Relaxed structures: K2TlPO4

In K2TlPO4, every K atom was replaced by Rb or Cs. Each began in the structure of K2TlPO4, and the atoms and the lattice relaxed within its symmetry.

K2TlPO4 (Imm2), relaxed in WC (GPAW):
{"group": "Imm2", "cell": {"a": 5.674, "b": 8.034, "c": 6.026}, "sites": [["K", "4d", 0, 0.2389, 0.0027], ["O", "4c", 0.2244, 0.5, 0.2927], ["O", "4d", 0, 0.3396, 0.5904], ["P", "2b", 0, 0.5, 0.4456], ["Tl", "2a", 0, 0, 0.4943]]}

K2TlPO4 (Imm2), relaxed in SCAN (VASP):
{"group": "Imm2", "cell": {"a": 5.64, "b": 8.03, "c": 5.991}, "sites": [["K", "4d", 0, 0.2397, 0.0049], ["O", "4c", 0.2228, 0.5, 0.2937], ["O", "4d", 0, 0.3416, 0.5896], ["P", "2b", 0, 0.5, 0.4455], ["Tl", "2a", 0, 0, 0.4896]]}

Rb2TlPO4 (Imm2), relaxed in PBEsol (VASP):
{"group": "Imm2", "cell": {"a": 5.818, "b": 8.247, "c": 6.225}, "sites": [["O", "4c", 0.2183, 0.5, 0.2929], ["O", "4d", 0, 0.344, 0.5801], ["P", "2b", 0, 0.5, 0.4411], ["Rb", "4d", 0, 0.2416, 0.0066], ["Tl", "2a", 0, 0, 0.511]]}

Rb2TlPO4 (Imm2), relaxed in SCAN (VASP):
{"group": "Imm2", "cell": {"a": 5.806, "b": 8.273, "c": 6.209}, "sites": [["O", "4c", 0.2169, 0.5, 0.2937], ["O", "4d", 0, 0.3459, 0.5793], ["P", "2b", 0, 0.5, 0.4411], ["Rb", "4d", 0, 0.2416, 0.0076], ["Tl", "2a", 0, 0, 0.509]]}

Cs2TlPO4 (Imm2), unstable to distortion according to a learned potential, relaxed in PBEsol (VASP):
{"group": "Imm2", "cell": {"a": 5.984, "b": 8.595, "c": 6.494}, "sites": [["Cs", "4d", 0, 0.2444, 0.0065], ["O", "4c", 0.2126, 0.5, 0.2945], ["O", "4d", 0, 0.35, 0.5698], ["P", "2b", 0, 0.5, 0.4372], ["Tl", "2a", 0, 0, 0.5325]]}

Cs2TlPO4 (Imm2), unstable to distortion according to a learned potential, relaxed in WC (GPAW):
{"group": "Imm2", "cell": {"a": 5.983, "b": 8.598, "c": 6.514}, "sites": [["Cs", "4d", 0, 0.2446, 0.0066], ["O", "4c", 0.2136, 0.5, 0.2941], ["O", "4d", 0, 0.3495, 0.5695], ["P", "2b", 0, 0.5, 0.4371], ["Tl", "2a", 0, 0, 0.5339]]}

Cs2TlPO4 (Imm2), unstable to distortion according to a learned potential, relaxed in SCAN (VASP):
{"group": "Imm2", "cell": {"a": 5.997, "b": 8.705, "c": 6.49}, "sites": [["Cs", "4d", 0, 0.2439, 0.0076], ["O", "4c", 0.2105, 0.5, 0.295], ["O", "4d", 0, 0.3531, 0.5681], ["P", "2b", 0, 0.5, 0.4368], ["Tl", "2a", 0, 0, 0.5331]]}

Rb2TlPO4 (Imm2), held on the lattice of K2TlPO4, relaxed in HSE06 (VASP):
{"group": "Imm2", "cell": {"a": 5.715, "b": 8.184, "c": 6.064}, "sites": [["O", "4c", 0.2192, 0.5, 0.2918], ["O", "4d", 0, 0.3445, 0.5822], ["P", "2b", 0, 0.5, 0.4419], ["Rb", "4d", 0, 0.2413, 0.0108], ["Tl", "2a", 0, 0, 0.5]]}

Rb2TlPO4 (Imm2), held on the lattice of K2TlPO4, relaxed in PBEsol (VASP):
{"group": "Imm2", "cell": {"a": 5.671, "b": 8.034, "c": 6.015}, "sites": [["O", "4c", 0.223, 0.5, 0.29], ["O", "4d", 0, 0.3403, 0.5853], ["P", "2b", 0, 0.5, 0.4421], ["Rb", "4d", 0, 0.2414, 0.0122], ["Tl", "2a", 0, 0, 0.4942]]}

Rb2TlPO4 (Imm2), held on the lattice of K2TlPO4, relaxed in SCAN (VASP):
{"group": "Imm2", "cell": {"a": 5.64, "b": 8.03, "c": 5.991}, "sites": [["O", "4c", 0.2222, 0.5, 0.2909], ["O", "4d", 0, 0.3417, 0.5849], ["P", "2b", 0, 0.5, 0.4423], ["Rb", "4d", 0, 0.2417, 0.013], ["Tl", "2a", 0, 0, 0.4915]]}
